Relaxed structures from a DFT study of the aqueous cleavage of the Ge-O bond of GeCl2(OH)-OGeH3 (a cluster model of GeO2) by HCl; 3 further explicit waters, its parts already together

They can include metastable forms and fragments. Learned potentials proposed many of the starting structures.

The reactants' complex (3 Cl, 2 Ge, 11 H and 5 O atoms, singlet), relaxed in B3LYP-D4 in a continuum of water:
21
pbc="F F F"
O -0.868 -0.947 -1.924
Ge 0.095 -1.875 -0.793
Cl 1.099 -3.399 -1.942
Cl -1.125 -2.846 0.705
O 1.297 -0.868 0.01
Ge 2.932 -1.317 0.776
Cl -3.237 0.748 -0.959
O 0.359 1.462 0.743
O -0.702 2.563 -1.304
O -1.843 0.777 1.834
H -2.404 0.746 1.019
H 3.907 -1.457 -0.397
H 2.694 -2.627 1.534
H 3.201 -0.108 1.673
H -1.627 -0.435 -1.528
H 0.769 0.586 0.454
H 0.015 1.929 -0.111
H -0.267 2.329 -2.14
H -1.558 2.068 -1.311
H -2.242 1.461 2.396
H -0.497 1.211 1.265

The products' complex (3 Cl, 2 Ge, 11 H and 5 O atoms, singlet), relaxed in B3LYP-D4 in a continuum of water:
21
pbc="F F F"
O 1.698 0.257 0.013
Ge 1.804 0.03 -1.715
Cl 2.788 -1.819 -2.233
Cl -0.136 0.019 -2.656
O -0.015 -1.273 1.113
Ge 0.051 -3.056 0.696
Cl 2.955 1.66 -2.514
O -1.848 2.455 -0.057
O -2.391 -0.153 0.514
O 0.764 2.801 0.7
H 1.014 -0.378 0.461
H 1.513 -3.429 0.959
H -0.342 -3.208 -0.782
H -0.93 -3.777 1.633
H -0.908 -0.873 0.918
H 0.845 2.932 1.657
H -1.881 2.628 -1.01
H -2.223 0.803 0.307
H -3.006 -0.146 1.264
H 1.153 1.915 0.528
H -0.905 2.615 0.202

An intermediate (3 Cl, 2 Ge, 11 H and 5 O atoms, singlet), relaxed in B3LYP-D4 in a continuum of water:
21
pbc="F F F"
O -1.748 1.567 -0.125
Ge -1.598 0.066 0.867
Cl -3.188 -0.933 -0.418
Cl -2.72 -0.142 2.742
O -0.366 -1.174 0.485
Ge 0.745 -2.082 1.649
Cl 0.155 1.321 2.123
O -0.804 1.165 -2.685
O 2.346 1.257 -0.254
O 0.93 -0.377 -1.635
H -1.158 2.251 0.24
H 2.122 -1.419 1.537
H 0.725 -3.508 1.082
H 0.122 -1.977 3.043
H 1.772 1.336 0.539
H -1.454 0.717 -3.249
H 0.407 -0.795 -0.873
H 3.175 0.87 0.071
H -1.28 1.375 -1.845
H 1.569 0.269 -1.153
H 0.247 0.213 -2.141

An intermediate (3 Cl, 2 Ge, 11 H and 5 O atoms, singlet), relaxed in B3LYP-D4 in a continuum of water:
21
pbc="F F F"
O -1.502 0.003 -1.193
Ge -1.156 -1.756 -1.056
Cl -2.948 -2.273 -2.428
Cl -1.947 -2.932 0.621
O 0.349 -1.233 0.09
Ge 2.118 -0.769 -0.329
Cl 0.279 -2.783 -2.367
O -0.295 -0.161 2.324
O 0.369 2.398 1.835
O 0.106 2.225 -0.868
H -2.276 0.165 -1.759
H 2.05 -0.093 -1.697
H 2.476 0.169 0.824
H 2.883 -2.093 -0.32
H -0.457 1.429 -1.011
H 0.049 -0.819 0.985
H -1.247 -0.184 2.511
H 1.305 2.55 2.035
H -0.07 0.803 2.207
H -0.398 2.96 -1.248
H 0.312 2.392 0.844
